Relaxed structures from a DFT study of the midpoint of the slip by 1/6[11-2] on (111) in a random fcc Au0.75Pd0.25 alloy

They can include metastable forms and reference structures, such as a clean host or a free molecule. Learned potentials proposed many of the starting structures, and made any amorphous part.

The alloy (54 Au and 18 Pd atoms), relaxed in r2SCAN with the slip held at 50% of its length:
72
Lattice="8.6321 -4.9837 0 0 9.9674 0 -0.7193 0.4153 14.1812" pbc="T T T"
Au 6.414 -3.668 1.312
Pd 5.013 -1.25 1.322
Au 7.899 -1.229 1.301
Au 0.711 1.246 1.309
Au 3.581 1.205 1.338
Au 6.455 1.24 1.308
Au 7.946 3.735 1.299
Au 5.013 3.768 1.341
Au 0.769 6.235 1.287
Pd 3.612 6.244 1.32
Pd 2.177 8.691 1.32
Au 2.166 3.762 1.366
Au 2.214 7.011 3.635
Pd 5.034 -2.903 3.675
Au 7.91 -2.878 3.689
Au 0.751 -0.428 3.672
Au 3.605 -0.437 3.675
Au 6.455 -0.428 3.674
Au 2.13 2.109 3.717
Au 5.022 2.083 3.693
Au 7.943 2.056 3.67
Pd 0.708 4.572 3.678
Pd 3.6 4.569 3.685
Au 6.46 4.599 3.664
Au 7.934 -4.553 6.031
Au 6.473 -2.074 6.039
Au 3.598 -2.032 6.025
Pd 2.155 0.415 6.019
Pd 5.039 0.417 6.023
Au 7.928 0.387 6.032
Pd 0.705 2.905 6.041
Au 3.568 2.883 6.022
Au 6.477 2.89 6.019
Au 2.141 5.374 5.992
Au 5.026 5.418 6.002
Au 0.761 7.893 6.053
Au 3.578 1.215 8.334
Pd 6.471 -3.733 8.369
Au 7.919 -1.26 8.426
Pd 2.157 -1.24 8.382
Au 5.043 -1.248 8.382
Au 0.706 1.238 8.359
Au 6.487 1.222 8.369
Au 7.937 3.726 8.372
Au 2.127 3.761 8.367
Au 5.036 3.76 8.362
Pd 0.727 6.224 8.367
Au 3.579 6.264 8.372
Pd 7.913 -2.893 10.717
Au 0.722 -0.416 10.723
Au 3.602 -0.437 10.727
Pd 6.488 -0.429 10.722
Au 5.045 2.048 10.714
Au 7.938 2.034 10.702
Au 2.123 2.084 10.718
Pd 0.724 4.567 10.713
Au 3.578 4.574 10.729
Au 6.48 4.607 10.696
Au 2.148 7.061 10.727
Au 5.083 -2.872 10.75
Au 7.901 0.402 13.031
Au 0.698 2.926 13.049
Au 7.92 -4.548 13.054
Pd 6.482 -2.084 13.068
Au 5.047 0.333 13.081
Au 2.171 0.351 13.115
Au 3.598 2.895 13.089
Au 6.491 2.911 13.056
Au 2.128 5.449 13.101
Au 5.012 5.446 13.093
Pd 0.715 7.898 13.069
Pd 3.585 7.881 13.108

The alloy (54 Au and 18 Pd atoms), relaxed in r2SCAN with the slip held at 50% of its length:
72
Lattice="8.6321 -4.9837 0 0 9.9674 0 0 -0.8306 14.183" pbc="T T T"
Au 7.154 -4.11 1.245
Pd 2.895 -1.688 1.214
Pd 5.733 -1.688 1.216
Au 8.609 -1.659 1.224
Au 1.45 0.833 1.248
Au 7.18 0.82 1.228
Au 1.462 5.849 1.213
Pd 4.314 5.839 1.231
Au 0.035 8.316 1.203
Au 4.313 0.786 1.26
Au 2.877 3.348 1.285
Au 5.734 3.364 1.266
Au 4.317 -1.675 3.623
Au 7.171 -1.663 3.646
Au 2.928 5.76 3.624
Au 1.465 8.304 3.648
Au 8.626 -4.115 3.677
Au 5.75 0.826 3.673
Au 2.852 0.86 3.699
Pd 1.429 3.321 3.665
Pd 4.322 3.307 3.675
Au 7.185 3.354 3.652
Au 0.032 5.795 3.659
Pd 5.754 5.82 3.654
Au 7.194 -3.318 6.027
Pd 2.876 -0.834 6.009
Pd 5.757 -0.835 6.012
Au 4.289 1.634 6.01
Au 7.192 1.641 6.009
Pd 1.429 1.659 6.033
Au 0.014 4.123 6.024
Au 2.861 4.129 5.987
Au 5.744 4.175 5.992
Au 1.477 6.651 6.043
Au 4.317 6.695 6.004
Au 0.022 9.152 6.024
Au 1.427 -0.007 8.347
Au 4.299 -0.031 8.324
Au 5.762 -2.494 8.371
Au 7.205 -0.025 8.362
Au 0.006 2.478 8.418
Au 2.847 2.515 8.358
Au 5.755 2.512 8.351
Pd 1.444 4.979 8.358
Au 4.299 5.02 8.358
Pd 7.191 4.989 8.36
Au 0.022 7.463 8.362
Pd 2.878 7.482 8.371
Au 4.321 -1.683 10.717
Pd 7.208 -1.676 10.718
Pd 0.001 0.845 10.707
Au 2.844 0.839 10.708
Au 5.762 0.801 10.712
Pd 1.444 3.325 10.704
Au 4.303 3.327 10.715
Au 7.199 3.358 10.687
Au 0.021 5.771 10.696
Au 2.867 5.816 10.709
Au 5.805 5.848 10.737
Au 1.436 8.307 10.711
Au 8.628 -0.844 13.019
Au 1.417 1.674 13.03
Au 7.204 1.67 13.05
Au 8.625 4.186 13.041
Pd 1.435 6.645 13.043
Pd 7.196 -3.322 13.055
Au 2.877 -0.898 13.087
Au 5.763 -0.914 13.067
Au 4.313 1.646 13.081
Au 2.874 4.193 13.063
Au 5.737 4.206 13.082
Pd 4.312 6.633 13.077

The alloy (54 Au and 18 Pd atoms), relaxed in r2SCAN with the slip held at 50% of its length:
72
Lattice="8.6321 -4.9837 0 0 9.9674 0 0.7193 0.4153 14.1787" pbc="T T T"
Pd 5.728 -1.686 1.202
Au 8.612 -1.649 1.207
Au 1.458 0.83 1.227
Au 4.31 0.786 1.226
Au 7.172 0.818 1.208
Au 8.668 3.331 1.194
Au 5.733 3.352 1.229
Au 1.461 5.84 1.206
Pd 4.32 5.834 1.219
Au 7.151 5.869 1.225
Pd 2.897 8.278 1.203
Au 2.878 3.361 1.27
Au 2.918 6.608 3.531
Au 8.64 -3.304 3.587
Au 4.324 -0.854 3.558
Au 7.172 -0.856 3.571
Au 8.632 1.628 3.577
Au 2.885 1.716 3.641
Au 5.742 1.663 3.594
Pd 1.433 4.161 3.587
Pd 4.326 4.166 3.574
Au 7.174 4.178 3.56
Pd 5.745 6.65 3.561
Au 1.474 9.121 3.571
Au 7.934 -2.062 6.014
Au 5.05 -2.031 5.995
Au 0.742 0.43 6.006
Pd 3.589 0.401 5.992
Pd 6.485 0.416 5.996
Pd 2.146 2.91 6.02
Au 4.979 2.869 5.977
Au 7.901 2.893 5.983
Au 0.736 5.38 6.012
Au 3.582 5.38 5.964
Au 6.462 5.415 5.98
Au 2.201 7.889 6.024
Au 2.144 1.239 8.34
Au 5.016 1.215 8.309
Au 3.567 3.763 8.345
Au 6.472 3.754 8.336
Au 0.742 8.708 8.346
Pd 7.908 -3.733 8.353
Pd 3.598 -1.242 8.364
Au 6.485 -1.247 8.363
Au 7.924 1.224 8.352
Au 0.727 3.725 8.412
Pd 2.166 6.226 8.356
Au 5.019 6.265 8.35
Au 6.526 -2.871 10.729
Au 2.153 -0.417 10.699
Au 5.041 -0.437 10.703
Pd 7.931 -0.428 10.709
Au 6.481 2.047 10.697
Pd 0.719 2.091 10.701
Au 3.561 2.084 10.692
Pd 2.164 4.571 10.696
Au 5.022 4.573 10.703
Au 7.916 4.603 10.674
Au 0.741 7.019 10.685
Au 3.588 7.062 10.703
Pd 7.918 -2.074 13.049
Au 6.485 0.332 13.047
Au 0.708 0.446 13.03
Au 2.138 2.919 13.021
Au 7.924 2.914 13.037
Au 0.721 5.388 13.009
Pd 2.153 7.891 13.035
Pd 5.033 -2.086 13.07
Au 3.593 0.344 13.068
Au 5.026 2.889 13.061
Au 3.596 5.441 13.057
Au 6.455 5.454 13.069

The alloy (54 Au and 18 Pd atoms), relaxed in r2SCAN with the slip held at 50% of its length:
72
Lattice="8.6321 -4.9837 0 0 9.9674 0 -0.7193 0.4153 14.183" pbc="T T T"
Au 7.15 -4.097 1.215
Pd 5.728 -1.683 1.199
Au 1.45 0.829 1.21
Au 4.311 0.785 1.214
Au 7.176 0.819 1.199
Au -0.025 3.333 1.194
Au 2.879 3.359 1.247
Au 5.735 3.354 1.221
Au 1.465 5.839 1.19
Pd 4.322 5.834 1.212
Au 0.035 8.314 1.181
Pd 2.898 8.277 1.196
Pd 5.754 -3.321 3.547
Au 4.324 -0.852 3.548
Au 2.927 6.6 3.519
Au 1.472 -0.848 3.553
Au 7.17 -0.848 3.554
Au 0.001 1.69 3.579
Au 2.858 1.698 3.596
Au 5.744 1.671 3.57
Pd 1.423 4.156 3.55
Pd 4.319 4.157 3.553
Au 7.181 4.18 3.55
Au 0.025 6.624 3.559
Au 4.323 -2.46 5.899
Au 7.186 -2.488 5.939
Au 0.041 0.013 5.918
Pd 2.878 0 5.898
Pd 5.751 0.005 5.906
Pd 1.434 2.491 5.927
Au 4.297 2.476 5.906
Au 7.202 2.47 5.917
Au 0.001 4.955 5.933
Au 2.855 4.956 5.868
Au 5.742 5.004 5.886
Au 1.464 7.486 5.958
Pd 2.164 -1.241 8.338
Au 5.042 -1.244 8.325
Au 0.695 1.245 8.338
Au 3.569 1.222 8.294
Au 6.491 1.217 8.331
Au 7.944 3.72 8.328
Au 2.132 3.763 8.325
Au 5.045 3.756 8.321
Pd 0.727 6.222 8.34
Pd 6.468 6.231 8.338
Au 3.578 6.262 8.325
Au 7.912 -1.256 8.397
Au 5.086 -2.87 10.715
Pd 7.911 -2.892 10.699
Au 3.603 -0.437 10.691
Pd 6.489 -0.43 10.696
Au 5.044 2.047 10.688
Au 7.935 2.034 10.676
Au 2.124 2.085 10.687
Pd 0.725 4.568 10.693
Au 3.584 4.575 10.692
Au 6.478 4.603 10.666
Au 2.15 7.063 10.694
Au 0.715 9.549 10.691
Au 7.901 -4.54 13.022
Pd 6.475 -2.073 13.043
Au 5.046 0.332 13.039
Au 7.911 0.404 12.999
Au 0.698 2.918 13.014
Au 6.486 2.915 13.029
Au 2.159 5.443 13.047
Pd 0.716 7.891 13.028
Au 2.156 0.344 13.062
Au 3.59 2.889 13.052
Au 5.016 5.454 13.061
Pd 3.595 7.882 13.064

The alloy (54 Au and 18 Pd atoms), relaxed in r2SCAN with the slip held at 50% of its length:
72
Lattice="8.6321 -4.9837 0 0 9.9674 0 0 -0.8306 14.1836" pbc="T T T"
Au 7.152 -4.097 1.201
Pd 2.896 -1.692 1.19
Pd 5.729 -1.684 1.192
Au 8.609 -1.649 1.182
Au 1.45 0.827 1.197
Au 4.308 0.782 1.205
Au 7.176 0.821 1.188
Au 2.879 3.359 1.236
Au 5.735 3.355 1.209
Au 1.465 5.84 1.184
Pd 4.324 5.833 1.207
Au 0.033 8.316 1.168
Pd 5.754 -3.319 3.539
Au 4.323 -0.853 3.54
Au 1.471 -0.847 3.547
Au 7.171 -0.847 3.541
Pd 1.428 4.156 3.543
Pd 4.32 4.155 3.547
Au 7.181 4.181 3.537
Au 0.025 6.627 3.546
Au 2.931 6.597 3.514
Au 0.003 1.691 3.564
Au 2.855 1.698 3.585
Au 5.74 1.67 3.556
Au 7.19 -2.491 5.913
Au 4.317 -2.446 5.894
Au 0.023 0.019 5.904
Pd 2.877 0.004 5.883
Pd 5.759 0 5.885
Pd 1.428 2.49 5.911
Au 4.29 2.468 5.89
Au 7.197 2.474 5.89
Au 0.014 4.95 5.901
Au 2.86 4.956 5.863
Au 5.742 5.004 5.867
Au 1.477 7.478 5.93
Au 1.433 0.823 8.241
Au 4.31 0.796 8.21
Au 7.205 0.811 8.238
Au 5.747 3.351 8.231
Pd 1.436 5.813 8.246
Pd 7.186 -4.156 8.257
Au 5.763 -1.673 8.269
Pd 2.883 -1.646 8.253
Au 0.007 3.29 8.307
Au 2.851 3.343 8.251
Au 4.293 5.848 8.252
Au 0.019 8.314 8.251
Pd 8.63 -4.124 10.657
Au 4.32 -1.68 10.684
Pd 7.212 -1.674 10.684
Au 2.846 0.821 10.66
Au 5.764 0.799 10.672
Pd 1.457 3.318 10.679
Au 4.304 3.319 10.68
Au 7.188 3.362 10.653
Au 0.021 5.772 10.654
Au 2.873 5.819 10.686
Au 5.8 5.867 10.693
Au 1.429 8.297 10.66
Pd 7.197 -3.319 13.03
Au 5.766 -0.914 13.035
Au 4.307 1.64 13.042
Au 1.418 1.671 12.994
Au 7.204 1.67 13.018
Au 0.002 4.143 12.991
Au 2.88 4.197 13.041
Au 5.735 4.211 13.049
Au 8.621 4.186 13.003
Pd 1.434 6.645 13.021
Au 2.871 -0.907 13.05
Pd 4.315 6.636 13.066

The alloy (54 Au and 18 Pd atoms), relaxed in r2SCAN with the slip held at 50% of its length:
72
Lattice="8.6321 -4.9837 0 0 9.9674 0 0.7193 0.4153 14.1778" pbc="T T T"
Pd 5.731 -1.681 1.182
Au 8.605 -1.649 1.167
Au 1.449 0.826 1.194
Au 4.308 0.784 1.199
Au 7.173 0.821 1.175
Au 8.666 3.329 1.161
Au 2.879 3.357 1.23
Au 5.737 3.355 1.204
Au 1.465 5.838 1.173
Pd 4.326 5.831 1.202
Au 7.151 5.874 1.192
Pd 2.898 8.277 1.188
Au 4.325 -0.852 3.534
Au 7.17 -0.846 3.529
Au 8.656 1.642 3.535
Pd 1.427 4.156 3.532
Pd 4.321 4.154 3.54
Au 7.181 4.182 3.528
Au 2.932 6.597 3.503
Pd 5.754 6.648 3.532
Au 1.472 9.121 3.539
Au 8.633 -3.292 3.553
Au 2.854 1.697 3.581
Au 5.74 1.669 3.551
Au 7.19 -2.489 5.899
Pd 2.877 0.001 5.88
Pd 5.759 0 5.882
Au 8.646 -0.03 5.887
Pd 1.425 2.492 5.899
Au 4.29 2.469 5.885
Au 7.194 2.474 5.881
Au 2.861 4.956 5.85
Au 5.745 5.002 5.862
Au 8.654 5.001 5.893
Au 1.479 7.478 5.914
Au 4.318 7.521 5.887
Au 5.76 -1.661 8.248
Au 1.428 0.824 8.216
Au 4.3 0.798 8.198
Au 7.204 0.806 8.228
Au 2.845 3.345 8.225
Au 5.756 3.345 8.229
Au 8.656 3.315 8.231
Pd 1.443 5.807 8.215
Au 4.303 5.846 8.231
Pd 7.192 5.82 8.23
Pd 2.878 8.313 8.24
Au 8.634 -1.676 8.282
Pd 8.649 -3.303 10.589
Au 4.325 -0.86 10.616
Pd 7.209 -0.837 10.597
Au 5.761 1.64 10.589
Au 8.642 1.621 10.556
Au 2.848 1.662 10.581
Pd 1.424 4.147 10.571
Au 4.289 4.154 10.597
Au 7.206 4.198 10.573
Au 2.859 6.636 10.573
Au 5.821 6.686 10.616
Au 1.443 9.135 10.591
Pd 7.906 -2.074 12.987
Au 3.578 0.348 13.035
Au 6.465 0.335 13.005
Au 0.699 0.435 12.988
Au 2.131 2.916 12.981
Au 5.032 2.894 13.027
Au 7.925 2.903 12.992
Au 0.718 5.386 12.968
Au 3.617 5.453 13.026
Au 6.472 5.451 13.031
Pd 2.163 7.891 13.002
Pd 5.044 -2.08 13.053

The alloy (54 Au and 18 Pd atoms), relaxed in r2SCAN with the slip held at 50% of its length:
72
Lattice="8.632 -4.9837 0 0 9.9674 0 -0.7193 0.4153 14.1826" pbc="T T T"
Au 2.17 -1.249 1.299
Au 5.053 -1.188 1.325
Au 7.895 -1.2 1.294
Au 0.732 1.236 1.323
Pd 3.611 1.234 1.315
Pd 6.464 1.253 1.308
Au 2.203 3.721 1.336
Pd 5.032 3.726 1.327
Au 7.876 3.7 1.32
Au 0.697 6.239 1.28
Au 6.466 6.221 1.319
Au 3.602 6.209 1.356
Au 5.072 2.052 3.618
Au 7.895 -2.877 3.681
Au 3.631 -0.413 3.697
Pd 6.48 -0.4 3.66
Au 2.19 2.077 3.664
Pd 7.907 2.073 3.657
Au 6.436 4.548 3.665
Au 0.713 4.594 3.663
Pd 3.596 4.564 3.695
Au 2.135 7.067 3.713
Au 5.015 7.068 3.701
Au 0.696 9.524 3.693
Pd 3.595 -2.072 6.043
Au 6.414 -2.013 6.026
Au 2.185 0.371 6.027
Pd 5.035 0.428 6.01
Au 7.89 0.446 5.972
Au 0.726 2.91 6.031
Au 3.627 2.902 6.01
Au 6.484 2.903 6.008
Au 2.166 5.436 6.037
Au 7.911 5.399 6.04
Pd 0.71 7.889 6.034
Au 5.002 5.415 6.05
Pd 5.015 -1.232 8.363
Au 7.883 -1.249 8.371
Au 0.745 1.234 8.413
Au 6.457 1.245 8.361
Au 3.623 1.251 8.364
Au 2.193 3.746 8.387
Pd 5.045 3.744 8.366
Au 7.92 3.725 8.388
Au 0.715 6.23 8.369
Pd 3.586 6.239 8.377
Au 6.425 6.238 8.371
Au 2.187 8.689 8.354
Au 5.017 -2.891 10.688
Au 7.948 -2.935 10.728
Au 3.578 -0.39 10.714
Au 6.464 -0.387 10.738
Pd 2.172 2.088 10.729
Au 5.036 2.085 10.727
Pd 7.916 2.071 10.72
Au 6.504 4.537 10.708
Au 0.704 4.576 10.737
Au 3.605 4.567 10.703
Au 2.118 7.08 10.729
Pd 0.729 9.535 10.712
Au 3.58 -2.057 13.093
Au 6.473 -2.053 13.068
Au 2.155 0.415 13.055
Pd 5.029 0.406 13.081
Pd 7.918 0.412 13.059
Au 6.513 2.824 13.08
Au 0.736 2.911 13.083
Au 3.627 2.876 13.121
Au 2.139 5.418 13.096
Au 5.041 5.375 13.086
Au 7.935 5.35 13.064
Pd 0.712 7.883 13.057

The alloy (54 Au and 18 Pd atoms), relaxed in r2SCAN with the slip held at 50% of its length:
72
Lattice="8.632 -4.9837 0 0 9.9674 0 0 -0.8306 14.1822" pbc="T T T"
Au 7.189 -4.149 1.245
Au 2.872 -1.651 1.231
Au 5.752 -1.593 1.239
Au 8.619 -1.609 1.241
Au 1.45 0.835 1.228
Pd 4.328 0.829 1.216
Pd 7.184 0.824 1.209
Pd 5.765 3.298 1.235
Au 8.607 3.279 1.23
Au 1.414 5.816 1.219
Au 2.933 3.289 1.262
Au 4.32 5.783 1.264
Pd 7.189 -1.654 3.647
Au 2.904 0.849 3.633
Au 5.784 0.819 3.597
Pd 8.625 0.836 3.625
Au 7.16 3.294 3.635
Au 8.621 -4.129 3.672
Au 4.354 -1.666 3.689
Pd 4.316 3.318 3.668
Au 1.43 3.356 3.653
Au 2.857 5.823 3.701
Au 5.738 5.799 3.683
Au 1.42 8.28 3.679
Au 7.132 -3.261 6.015
Au 2.904 -0.872 6.015
Pd 5.754 -0.814 6.005
Au 8.607 -0.798 5.959
Au 1.444 1.662 6.024
Au 4.344 1.657 5.997
Au 7.204 1.656 5.999
Au 8.629 4.149 6.031
Au 2.888 4.191 6.029
Au 5.723 4.164 6.037
Pd 1.431 6.642 6.027
Pd 4.318 6.651 6.034
Au 2.907 7.445 8.342
Pd 5.737 -2.479 8.355
Au 8.6 -2.496 8.359
Au 1.463 -0.013 8.404
Au 4.341 0.006 8.353
Au 7.178 0 8.354
Au 2.911 2.501 8.375
Pd 5.765 2.498 8.355
Au 1.433 4.985 8.359
Pd 4.307 4.995 8.366
Au 7.143 4.989 8.359
Au 0.008 7.462 8.383
Au 4.301 -1.634 10.698
Au 7.187 -1.635 10.729
Au 0.029 0.8 10.718
Pd 2.887 0.844 10.716
Au 5.758 0.839 10.715
Au 1.419 3.332 10.723
Au 4.323 3.323 10.689
Au 7.223 3.287 10.703
Pd 0.005 5.808 10.719
Au 2.838 5.839 10.713
Au 5.739 5.826 10.68
Pd 1.449 8.289 10.708
Au 2.886 -0.837 13.03
Pd 1.434 6.636 13.048
Au 0.025 9.09 13.048
Au 7.193 -3.293 13.06
Pd 5.752 -0.838 13.054
Pd 8.628 -0.827 13.056
Au 4.34 1.627 13.082
Au 7.222 1.58 13.073
Au 1.446 1.676 13.057
Au 5.767 4.122 13.073
Au 2.853 4.171 13.065
Au 4.31 6.653 13.064

The alloy (54 Au and 18 Pd atoms), relaxed in r2SCAN with the slip held at 50% of its length:
72
Lattice="8.632 -4.9837 0 0 9.9674 0 0.7193 0.4153 14.1785" pbc="T T T"
Au 5.76 -1.599 1.228
Au 8.617 -1.622 1.212
Au 1.459 0.831 1.224
Pd 4.331 0.822 1.205
Pd 7.18 0.822 1.202
Au 2.935 3.309 1.238
Pd 5.761 3.301 1.205
Au 8.598 3.283 1.215
Au 1.4 5.83 1.195
Au 7.19 5.805 1.215
Au 2.874 8.313 1.216
Au 4.328 5.789 1.256
Au 5.792 1.644 3.51
Pd 8.609 1.653 3.545
Au 8.623 -3.301 3.584
Au 4.348 -0.825 3.601
Pd 7.202 -0.818 3.563
Au 2.919 1.661 3.571
Au 7.146 4.134 3.559
Au 1.433 4.171 3.557
Pd 4.317 4.156 3.592
Au 2.854 6.646 3.605
Au 5.747 6.665 3.61
Au 1.408 9.109 3.6
Au 0.69 5.426 5.949
Pd 5.042 -2.072 6.021
Au 7.844 -2.03 5.988
Au 0.728 0.424 6.021
Au 3.623 0.377 6.01
Pd 6.466 0.422 5.962
Au 2.175 2.924 5.989
Au 5.06 2.89 5.972
Au 7.919 2.906 5.979
Au 3.607 5.444 6.012
Au 6.442 5.403 6.028
Pd 2.151 7.899 6.015
Au 3.626 -1.277 8.335
Pd 6.459 -1.232 8.342
Au 7.894 1.245 8.336
Au 5.065 1.251 8.343
Au 0.69 3.73 8.341
Pd 6.483 3.742 8.349
Au 7.86 -3.732 8.351
Au 2.184 1.236 8.392
Au 3.632 3.747 8.362
Au 2.151 6.232 8.351
Pd 5.023 6.242 8.364
Au 0.726 8.71 8.375
Au 6.457 -2.893 10.669
Pd 2.169 -0.431 10.699
Au 5.021 -0.388 10.689
Au 7.907 -0.389 10.716
Au 0.75 2.047 10.704
Pd 3.607 2.089 10.705
Au 6.479 2.083 10.706
Au 7.942 4.533 10.693
Au 2.137 4.577 10.712
Au 5.04 4.569 10.678
Pd 0.724 7.053 10.707
Au 3.556 7.086 10.708
Au 7.912 -2.049 13.043
Au 0.747 0.37 13.034
Au 3.608 0.409 13.023
Au 2.166 2.918 13.047
Pd 0.714 5.402 13.046
Pd 2.152 7.885 13.038
Au 5.031 -2.067 13.055
Pd 6.473 0.407 13.053
Au 7.943 2.826 13.059
Au 5.058 2.871 13.067
Au 3.571 5.419 13.055
Au 6.482 5.369 13.054

The alloy (54 Au and 18 Pd atoms), relaxed in r2SCAN with the slip held at 50% of its length:
72
Lattice="8.632 -4.9837 0 0 9.9674 0 -0.7193 0.4153 14.1822" pbc="T T T"
Au 2.875 -1.659 1.204
Au 5.761 -1.598 1.209
Au 1.458 0.829 1.208
Pd 4.33 0.822 1.197
Pd 7.179 0.827 1.189
Au 2.931 3.31 1.227
Pd 5.761 3.302 1.198
Au -0.012 3.363 1.202
Au 1.401 5.83 1.19
Au 4.326 5.787 1.243
Au 7.191 5.806 1.201
Au -0.033 8.266 1.204
Pd 7.198 -0.812 3.535
Au 5.788 1.64 3.493
Au 2.907 1.659 3.549
Au 7.153 4.136 3.539
Pd -0.01 6.642 3.531
Au 5.731 -3.308 3.578
Au 4.352 -0.828 3.578
Au -0.015 1.688 3.564
Pd 4.317 4.146 3.568
Au 1.437 4.177 3.553
Au 2.861 6.646 3.601
Au 1.415 9.108 3.577
Au 7.126 -2.428 5.901
Au 0.007 -0.003 5.927
Au 2.926 -0.048 5.92
Pd 5.753 0.025 5.903
Au 1.439 2.489 5.926
Au 4.343 2.495 5.899
Au 7.212 2.488 5.887
Au -0.027 5.014 5.86
Au 2.88 5.014 5.943
Au 5.719 5.001 5.922
Pd 1.437 7.464 5.912
Pd 4.299 -2.482 5.954
Pd 5.034 -1.233 8.315
Au 7.879 -1.237 8.321
Au 3.621 1.252 8.333
Au 6.465 1.255 8.325
Pd 5.034 3.741 8.334
Au 0.732 6.222 8.32
Pd 3.585 6.236 8.339
Au 6.407 6.244 8.317
Au 2.197 8.687 8.316
Au 0.734 1.232 8.38
Au 2.185 3.735 8.36
Au 7.92 3.727 8.357
Au 5.019 -2.894 10.655
Au 7.94 -2.935 10.691
Au 3.585 -0.391 10.68
Au 6.469 -0.385 10.709
Pd 2.168 2.084 10.701
Au 5.041 2.085 10.7
Pd 7.92 2.073 10.701
Au 6.504 4.536 10.675
Au 0.695 4.577 10.706
Au 3.6 4.568 10.673
Au 2.117 7.082 10.695
Pd 0.733 9.535 10.689
Au 3.592 -2.07 13.044
Au 6.474 -2.048 13.033
Au 2.17 0.407 13.016
Pd 5.034 0.409 13.043
Pd 7.906 0.421 13.043
Au 6.505 2.829 13.049
Au 0.727 2.918 13.037
Au 2.131 5.418 13.047
Au 5.045 5.368 13.045
Au 7.94 5.353 13.021
Pd 0.714 7.884 13.032
Au 3.618 2.871 13.062

The alloy (54 Au and 18 Pd atoms), relaxed in r2SCAN with the slip held at 50% of its length:
72
Lattice="8.632 -4.9837 0 0 9.9674 0 0 -0.8306 14.1818" pbc="T T T"
Au 7.191 -4.163 1.192
Au 2.875 -1.657 1.19
Au 5.762 -1.599 1.2
Au 8.621 -1.62 1.191
Au 1.459 0.831 1.195
Pd 4.329 0.822 1.187
Pd 7.18 0.825 1.183
Au 2.931 3.311 1.218
Pd 5.76 3.299 1.193
Au 8.598 3.282 1.194
Au 1.4 5.832 1.176
Au 4.326 5.787 1.236
Au 8.616 -3.295 3.549
Pd 7.199 -0.814 3.529
Au 5.788 1.636 3.486
Au 2.909 1.661 3.538
Pd 8.622 1.659 3.524
Au 7.151 4.133 3.531
Au 1.437 4.18 3.54
Au 5.737 -3.313 3.571
Au 1.412 -0.858 3.562
Au 4.35 -0.828 3.567
Pd 4.319 4.146 3.564
Au 2.859 6.651 3.585
Au 8.61 0.035 5.846
Au 8.626 -4.987 5.903
Pd 4.316 -2.486 5.911
Au 7.138 -2.427 5.894
Au 2.906 -0.045 5.899
Pd 5.753 0.013 5.882
Au 1.442 2.493 5.902
Au 4.347 2.483 5.885
Au 7.2 2.484 5.877
Au 2.887 5.023 5.91
Au 5.721 4.999 5.921
Pd 1.432 7.476 5.897
Au 7.155 -4.141 8.244
Au 2.9 -1.695 8.236
Pd 5.741 -1.661 8.24
Au 7.171 0.824 8.249
Pd 5.768 3.334 8.248
Au 8.607 -1.647 8.25
Au 1.46 0.819 8.282
Au 4.338 0.82 8.256
Au 2.913 3.334 8.255
Au 1.433 5.825 8.255
Pd 4.304 5.824 8.255
Au 0.003 8.29 8.257
Au 5.74 5.808 10.643
Au 4.31 -1.636 10.65
Au 7.189 -1.63 10.689
Au 0.025 0.799 10.674
Pd 2.888 0.843 10.685
Au 5.758 0.82 10.689
Au 1.42 3.338 10.682
Au 4.317 3.319 10.661
Au 7.219 3.284 10.664
Pd 0.003 5.813 10.68
Au 2.84 5.857 10.674
Pd 1.45 8.303 10.66
Au 7.194 -3.295 13.023
Au 2.891 -0.84 13
Pd 5.753 -0.84 13.035
Pd 8.625 -0.827 13.032
Au 7.222 1.582 13.043
Au 1.447 1.674 13.023
Au 5.763 4.121 13.042
Au 2.848 4.176 13.036
Pd 1.432 6.64 13.017
Au 4.313 6.652 13.032
Au 0.029 9.092 13.012
Au 4.339 1.625 13.054

The alloy (54 Au and 18 Pd atoms), relaxed in r2SCAN with the slip held at 50% of its length:
72
Lattice="8.632 -4.9837 0 0 9.9674 0 0.7193 0.4153 14.1778" pbc="T T T"
Au 5.764 -1.597 1.192
Au 8.62 -1.619 1.187
Au 1.456 0.829 1.192
Pd 4.332 0.822 1.188
Pd 7.182 0.83 1.171
Au 2.93 3.311 1.211
Pd 5.76 3.3 1.181
Au 8.597 3.285 1.181
Au 1.398 5.83 1.164
Au 4.325 5.786 1.222
Au 7.191 5.803 1.182
Au 2.877 8.306 1.186
Au 8.615 -3.295 3.545
Pd 7.199 -0.812 3.52
Au 5.791 1.638 3.477
Au 2.908 1.66 3.531
Pd 8.622 1.659 3.513
Au 7.153 4.133 3.521
Au 1.437 4.179 3.531
Au 4.35 -0.828 3.558
Pd 4.32 4.148 3.554
Au 2.857 6.649 3.576
Au 5.736 6.656 3.557
Au 1.41 9.107 3.556
Au 8.609 0.033 5.832
Au 7.135 -2.428 5.883
Au 2.904 -0.046 5.889
Pd 5.753 0.014 5.87
Au 1.447 2.493 5.895
Au 4.347 2.486 5.872
Au 7.203 2.488 5.867
Au 2.888 5.02 5.9
Au 5.722 5 5.908
Au 8.629 4.982 5.901
Pd 1.429 7.474 5.894
Pd 4.314 7.481 5.901
Au 8.605 -1.663 8.226
Pd 5.735 -1.647 8.217
Au 4.342 0.833 8.226
Au 7.174 0.832 8.221
Au 2.915 3.332 8.249
Pd 5.765 3.329 8.224
Au 1.434 5.816 8.228
Pd 4.306 5.825 8.234
Au 7.143 5.822 8.23
Au 2.906 8.272 8.215
Au 1.463 0.818 8.273
Au 8.638 3.309 8.251
Au 8.668 -3.339 10.594
Au 4.281 -0.816 10.579
Au 7.185 -0.808 10.595
Pd 8.628 1.647 10.588
Pd 2.889 1.673 10.593
Au 5.762 1.672 10.599
Au 7.231 4.129 10.582
Au 1.433 4.166 10.606
Au 4.335 4.156 10.571
Au 2.828 6.66 10.601
Au 5.738 6.66 10.552
Pd 1.443 9.12 10.58
Au 5.041 -2.073 13.011
Au 7.914 -2.051 13.011
Au 0.75 0.371 12.981
Au 3.616 0.409 13.002
Pd 6.481 0.416 13.017
Au 7.943 2.837 13.006
Au 2.157 2.914 13.006
Au 5.055 2.873 13.042
Pd 0.705 5.396 13.007
Au 3.562 5.413 13.011
Au 6.475 5.368 13.014
Pd 2.157 7.887 13.005
